Relaxed crystal structures

ZnTiO3 (R-3), relaxed in r2SCAN:
{"group": "R-3", "cell": {"a": 5.071, "c": 13.874}, "sites": [["Zn", "6c", 0, 0, 0.1395], ["Ti", "6c", 0, 0, 0.3542], ["O", "18f", 0.0163, 0.3702, 0.9209]]}

ZnSnO3 (R-3), relaxed in r2SCAN:
{"group": "R-3", "cell": {"a": 5.3, "c": 14.059}, "sites": [["Zn", "6c", 0, 0, 0.1352], ["Sn", "6c", 0, 0, 0.3503], ["O", "18f", 0.0273, 0.368, 0.9185]]}

GaSiO3 (I41/a), relaxed in r2SCAN:
{"group": "I4_1/a", "origin": 2, "cell": {"a": 13.635, "c": 13.551}, "sites": [["Ga", "16f", 0.4369, 0.3632, 0.1246], ["Si", "16f", 0.0615, 0.3925, 0.1606], ["Ga", "16f", 0.1796, 0.5979, 0.1249], ["Si", "16f", 0.4007, 0.6402, 0.0865], ["O", "16f", 0.1276, 0.3003, 0.1254], ["O", "16f", 0.1059, 0.4912, 0.1177], ["O", "16f", 0.1392, 0.6838, 0.2243], ["O", "16f", 0.1436, 0.6922, 0.0319], ["O", "16f", 0.3096, 0.5742, 0.1205], ["O", "16f", 0.4933, 0.6224, 0.1601]]}

BiInO3 (Pna21), relaxed in r2SCAN:
{"group": "Pna2_1", "cell": {"a": 5.965, "b": 5.624, "c": 8.436}, "sites": [["Bi", "4a", 0.062, 0.0049, 0], ["In", "4a", 0.0023, 0.5023, 0.2208], ["O", "4a", 0.0457, 0.611, 0.4619], ["O", "4a", 0.1671, 0.163, 0.2254], ["O", "4a", 0.2045, 0.197, 0.6427]]}
